Relaxed point defects in Mg5Te4Se (P3m1)

Each is one defect in a periodic cell, named by the atoms that it adds and removes. Nearby atoms may have rearranged, and its site needn't be the most stable one. Unless it was free, the lattice is the bulk crystal's, which may come from another functional.

Mn in place of one Mg atom (Mg39MnSe8Te32, charge -3, atomic moments summing to 3.9 μB), relaxed in r2SCAN+rVV10:
80
Lattice="8.9805 0 0 4.4902 7.7773 0 0 0 36.4915" pbc="T T T"
Mg 0.011 0.005 0.094
Mg 4.501 0.003 0.089
Mg 2.255 3.894 0.085
Mg 6.748 3.894 0.098
Se 4.504 2.601 0.603
Se 8.996 2.602 0.611
Se 6.749 6.491 0.613
Se 11.24 6.49 0.609
Mg 4.472 2.572 3.163
Mg 8.963 2.57 3.17
Mg 6.715 6.463 3.172
Mg 11.207 6.462 3.169
Te 6.714 3.865 4.159
Te 11.205 3.865 4.161
Te 8.958 7.755 4.164
Te 13.448 7.755 4.173
Mg 0.01 0.009 7.018
Mg 4.498 0.011 7.008
Mg 2.255 3.894 7.002
Mg 6.747 3.898 6.999
Se 4.507 2.609 7.597
Se 8.994 2.609 7.602
Se 6.751 6.492 7.599
Se 11.238 6.491 7.59
Mg 4.482 2.584 10.146
Mg 11.223 6.478 10.14
Mg 8.968 2.575 10.154
Mg 6.707 6.476 10.151
Te 11.216 3.882 11.145
Te 8.965 7.765 11.131
Te 13.45 7.766 11.129
Te 6.72 3.878 11.151
Mn 0.006 0.008 13.868
Mg 4.519 0 13.925
Mg 6.778 3.942 13.947
Mg 11.24 3.933 13.941
Te 9.01 2.564 14.805
Te 11.287 6.532 14.845
Te 6.701 6.56 14.809
Te 4.527 2.625 14.883
Mg 6.743 6.435 17.543
Mg 4.485 2.572 17.638
Mg 8.972 2.576 17.551
Mg 11.225 6.456 17.579
Te 6.739 3.857 18.607
Te 11.206 3.866 18.619
Te 4.497 7.749 18.588
Te 8.972 7.744 18.611
Mg 8.98 0.007 21.348
Mg 4.498 0.031 21.376
Mg 6.718 3.881 21.366
Mg 11.234 3.905 21.382
Te 4.481 2.612 22.415
Te 8.986 2.604 22.361
Te 6.746 6.49 22.353
Te 11.229 6.502 22.39
Mg 8.983 2.59 25.141
Mg 6.732 6.485 25.133
Mg 4.447 2.571 25.196
Mg 11.203 6.473 25.172
Te 6.717 3.877 26.119
Te 13.457 7.768 26.123
Te 11.198 3.888 26.184
Te 8.961 7.755 26.179
Mg 0.013 0.003 28.927
Mg 6.755 3.895 28.926
Mg 4.509 0.004 28.979
Mg 2.26 3.908 28.985
Te 4.516 2.608 29.928
Te 8.996 2.595 29.913
Te 6.746 6.486 29.914
Te 11.253 6.503 29.939
Mg 8.974 2.581 32.747
Mg 6.724 6.471 32.747
Mg 4.491 2.583 32.766
Mg 11.23 6.477 32.766
Te 6.733 3.881 33.697
Te 11.215 3.877 33.684
Te 4.489 7.77 33.702
Te 8.968 7.759 33.688

Mn in place of one Mg atom (Mg39MnSe8Te32, atomic moments summing to 4.5 μB), loosely relaxed in r2SCAN+rVV10:
80
Lattice="8.9805 0 0 4.4902 7.7773 0 0 0 36.4915" pbc="T T T"
Se 4.5 2.599 0.63
Se 8.991 2.603 0.623
Se 6.747 6.488 0.624
Se 11.236 6.489 0.625
Mg 4.477 2.576 3.197
Mg 8.97 2.585 3.189
Mg 6.728 6.465 3.19
Mg 11.214 6.467 3.191
Te 6.72 3.871 4.171
Te 11.21 3.874 4.176
Te 8.967 7.758 4.177
Te 13.46 7.764 4.159
Mg 0.024 0.015 6.953
Mg 4.512 0.012 6.976
Mg 2.266 3.903 6.974
Mg 6.756 3.902 6.971
Se 4.517 2.611 7.6
Se 9.007 2.606 7.608
Se 6.756 6.501 7.607
Se 11.261 6.504 7.603
Mg 4.493 2.588 10.16
Mg 8.982 2.588 10.17
Mg 6.734 6.476 10.167
Mg 11.243 6.48 10.163
Te 2.246 3.884 11.132
Te 6.732 3.881 11.139
Te 8.984 7.767 11.121
Te 4.494 7.773 11.172
Mn 0.009 0.005 13.928
Mg 4.508 0.038 13.907
Mg 2.275 3.901 13.917
Mg 6.764 3.909 13.925
Te 4.521 2.622 14.888
Te 9.015 2.586 14.867
Te 6.749 6.52 14.868
Te 11.245 6.505 14.871
Mg 4.469 2.572 17.674
Mg 8.96 2.569 17.657
Mg 6.711 6.465 17.659
Mg 11.219 6.469 17.663
Te 6.714 3.869 18.619
Te 11.199 3.872 18.614
Te 8.96 7.749 18.612
Te 13.453 7.76 18.64
Mg 0.009 0.013 21.428
Mg 4.497 0.004 21.402
Mg 6.744 3.9 21.411
Mg 11.229 3.9 21.403
Te 4.498 2.602 22.363
Te 8.991 2.612 22.386
Te 6.749 6.493 22.383
Te 11.234 6.492 22.376
Mg 4.473 2.577 25.158
Mg 8.965 2.581 25.178
Mg 6.721 6.467 25.176
Mg 11.208 6.466 25.169
Te 6.712 3.871 26.143
Te 11.21 3.873 26.143
Te 8.963 7.764 26.143
Te 13.451 7.761 26.141
Mg 0.007 0.01 28.935
Mg 4.499 0.011 28.938
Mg 2.254 3.899 28.938
Mg 6.742 3.899 28.937
Te 4.501 2.605 29.912
Te 8.991 2.606 29.909
Te 6.746 6.495 29.909
Te 11.236 6.494 29.911
Mg 4.472 2.576 32.706
Mg 8.961 2.576 32.705
Mg 6.716 6.464 32.705
Mg 11.209 6.465 32.707
Te 6.713 3.869 33.672
Te 11.203 3.868 33.671
Te 8.958 7.757 33.67
Te 13.45 7.759 33.674
Mg 0.006 0.004 36.475
Mg 4.496 0.003 36.471
Mg 2.251 3.892 36.472
Mg 6.739 3.891 36.473

Mn in place of one Mg atom (Mg39MnSe8Te32, atomic moments summing to 4.5 μB), relaxed in HSE06:
80
Lattice="8.9805 0 0 4.4902 7.7773 0 0 0 36.4915" pbc="T T T"
Se 4.517 2.612 0.599
Se 9.006 2.61 0.602
Se 6.757 6.497 0.597
Se 11.253 6.498 0.598
Mg 4.488 2.588 3.162
Mg 8.977 2.585 3.166
Mg 6.731 6.475 3.161
Mg 11.223 6.476 3.162
Te 6.728 3.881 4.138
Te 11.219 3.881 4.136
Te 8.973 7.769 4.134
Te 13.464 7.767 4.139
Mg 0.016 0.014 6.934
Mg 4.506 0.014 6.926
Mg 2.261 3.903 6.93
Mg 6.751 3.903 6.933
Se 4.51 2.609 7.577
Se 9.001 2.61 7.58
Se 6.756 6.499 7.579
Se 11.245 6.499 7.577
Mg 4.474 2.579 10.142
Mg 8.967 2.58 10.145
Mg 6.724 6.47 10.144
Mg 11.21 6.469 10.142
Te 6.716 3.874 11.121
Te 11.208 3.874 11.123
Te 8.964 7.763 11.124
Te 13.453 7.761 11.121
Mg 0.015 0.022 13.919
Mg 4.506 0.022 13.921
Mg 2.26 3.911 13.921
Mg 6.75 3.911 13.919
Te 4.508 2.617 14.886
Te 8.997 2.616 14.884
Te 6.753 6.506 14.885
Te 11.244 6.506 14.886
Mg 4.473 2.58 17.684
Mg 8.963 2.58 17.684
Mg 6.72 6.47 17.684
Mg 11.206 6.47 17.684
Te 6.714 3.875 18.652
Te 11.206 3.875 18.653
Te 8.96 7.764 18.657
Te 13.45 7.762 18.65
Mg 0.014 0.014 21.448
Mg 6.747 3.907 21.45
Mg 4.505 0.018 21.457
Mg 2.259 3.906 21.451
Te 4.506 2.614 22.419
Te 8.995 2.61 22.409
Te 6.752 6.5 22.416
Te 11.244 6.5 22.418
Mg 4.468 2.577 25.215
Mg 8.956 2.571 25.203
Mg 6.712 6.461 25.212
Mg 11.206 6.462 25.214
Te 6.712 3.867 26.173
Te 11.196 3.865 26.169
Te 8.954 7.756 26.164
Te 13.447 7.757 26.174
Mg 0.005 0.002 28.97
Mg 4.495 0.003 28.957
Mg 6.742 3.89 28.968
Mg 11.214 3.883 28.964
Te 4.492 2.599 29.919
Te 6.745 6.485 29.928
Te 11.232 6.481 29.92
Te 8.981 2.592 29.953
Mg 4.481 2.565 32.708
Mn 8.98 2.583 32.72
Mg 6.713 6.457 32.719
Mg 11.211 6.465 32.709
Te 8.96 0.004 33.656
Te 6.737 3.852 33.657
Te 11.205 3.862 33.661
Te 8.961 7.75 33.67
Mg 0.02 0.016 36.448
Mg 6.758 3.901 36.448
Mg 4.511 0.014 36.461
Mg 2.265 3.901 36.455

Mn in place of one Mg atom (Mg39MnSe8Te32, charge -1, atomic moments summing to 4.2 μB), relaxed in HSE06:
80
Lattice="8.9805 0 0 4.4902 7.7773 0 0 0 36.4915" pbc="T T T"
Mg 0.013 0.011 0.007
Mg 4.504 0.008 0.022
Mg 2.259 3.897 0.014
Mg 6.752 3.894 0.009
Se 4.509 2.605 0.563
Se 9 2.605 0.571
Se 6.751 6.492 0.56
Se 11.245 6.493 0.563
Mg 4.481 2.58 3.131
Mg 8.972 2.581 3.138
Mg 6.726 6.469 3.129
Mg 11.217 6.47 3.131
Te 6.721 3.875 4.112
Te 11.215 3.876 4.113
Te 8.968 7.763 4.107
Te 13.459 7.762 4.112
Mg 0.013 0.01 6.941
Mg 4.503 0.011 6.937
Mg 2.259 3.9 6.942
Mg 6.748 3.9 6.941
Se 4.507 2.607 7.573
Se 8.997 2.607 7.574
Se 6.752 6.495 7.573
Se 11.242 6.496 7.574
Mg 4.472 2.576 10.115
Mg 8.962 2.575 10.115
Mg 6.715 6.462 10.113
Mg 11.208 6.463 10.115
Te 11.204 3.869 11.149
Te 8.959 7.758 11.146
Te 6.714 3.869 11.151
Te 13.45 7.758 11.151
Mg 0.018 0.022 13.918
Mg 4.507 0.019 13.913
Mg 2.262 3.909 13.917
Mg 6.753 3.91 13.918
Te 4.51 2.613 14.92
Te 9 2.616 14.924
Te 6.755 6.504 14.922
Te 11.244 6.504 14.921
Mg 4.475 2.578 17.692
Mg 8.967 2.581 17.695
Mg 6.724 6.47 17.694
Mg 11.209 6.469 17.693
Te 6.717 3.875 18.686
Te 11.21 3.875 18.691
Te 8.964 7.764 18.696
Te 13.453 7.762 18.686
Mg 0.013 0.015 21.468
Mg 4.506 0.02 21.479
Mg 2.262 3.909 21.474
Mg 6.746 3.905 21.469
Te 8.997 2.612 22.438
Te 6.752 6.5 22.444
Te 4.507 2.614 22.454
Te 11.243 6.503 22.452
Mg 4.479 2.581 25.246
Mg 8.968 2.58 25.227
Mg 6.721 6.467 25.236
Mg 11.215 6.471 25.244
Te 6.724 3.873 26.188
Te 11.208 3.874 26.185
Te 8.962 7.761 26.188
Te 13.458 7.766 26.189
Mg 0.019 0.004 28.993
Mg 4.502 0.008 28.991
Mg 2.26 3.899 28.987
Mg 6.75 3.899 28.991
Te 4.507 2.605 29.922
Te 9 2.603 29.93
Te 6.756 6.49 29.936
Te 11.243 6.492 29.923
Mg 4.483 2.57 32.736
Mn 8.985 2.587 32.71
Mg 11.213 6.473 32.739
Mg 6.721 6.462 32.756
Te 8.964 0.015 33.657
Te 6.747 3.849 33.657
Te 11.202 3.866 33.659
Te 8.965 7.758 33.674
